Relaxed structures from a DFT study of the gas-phase ligand exchange Cu(acac)2 + SiH3N(CH3)2 → Cu(N(CH3)2)(acac) + SiH3OC(CH3)(CHC(CH3)(O)); acac: acetylacetonate

They can include metastable forms and fragments. Learned potentials proposed many of the starting structures.

A free molecule (7 C, 1 Cu, 13 H, 1 N and 2 O atoms, doublet), relaxed in ωB97X-D3(BJ):
24
pbc="F F F"
Cu -0.762 0.122 0.25
C 2.248 1.629 -2.304
H 3.276 1.308 -2.517
H 1.663 1.629 -3.236
H 2.257 2.662 -1.925
C 1.557 0.742 -1.292
O 0.363 1.074 -1.01
C 2.257 -0.352 -0.749
H 3.281 -0.513 -1.088
C 1.736 -1.255 0.198
C 2.609 -2.388 0.693
H 2.704 -2.313 1.787
H 2.109 -3.344 0.474
H 3.608 -2.384 0.237
O 0.569 -1.216 0.698
C -3.622 -0.196 0.18
H -4.318 0.591 -0.17
H -3.33 -0.809 -0.684
H -4.181 -0.837 0.889
N -2.46 0.386 0.814
C -2.814 1.2 1.956
H -3.349 0.602 2.719
H -1.917 1.633 2.422
H -3.485 2.029 1.659

The reactants' complex (12 C, 1 Cu, 23 H, 1 N, 4 O and 1 Si atoms, doublet), relaxed in ωB97X-D3(BJ):
42
pbc="F F F"
Cu -0.352 0.336 0.246
C 1.069 -0.188 4.214
H 2.122 -0.397 3.968
H 1.008 0.872 4.503
H 0.758 -0.818 5.057
C 0.226 -0.408 2.978
O 0.539 0.307 1.979
C -0.809 -1.362 3.009
H -0.98 -1.905 3.938
C -1.638 -1.649 1.91
C -2.721 -2.695 2.05
H -2.749 -3.145 3.052
H -2.557 -3.483 1.298
H -3.694 -2.231 1.828
O -1.562 -1.105 0.767
C -2.501 1.535 -3.214
H -3.501 1.418 -2.771
H -2.312 0.642 -3.83
H -2.482 2.429 -3.851
C -1.475 1.587 -2.104
O -1.464 0.578 -1.336
C -0.624 2.703 -2.002
H -0.739 3.507 -2.727
C 0.385 2.823 -1.031
C 1.29 4.032 -1.042
H 1.286 4.495 -0.044
H 0.997 4.773 -1.798
H 2.32 3.696 -1.241
O 0.638 1.972 -0.123
C 0.336 -1.955 -1.745
H -0.54 -2.36 -1.215
H -0.039 -1.295 -2.54
H 0.897 -2.791 -2.207
N 1.169 -1.19 -0.813
C 1.703 -2.039 0.254
H 2.322 -2.866 -0.145
H 2.314 -1.437 0.941
H 0.877 -2.477 0.836
Si 2.362 -0.177 -1.588
H 1.677 0.722 -2.546
H 3.328 -1.021 -2.359
H 3.117 0.567 -0.555
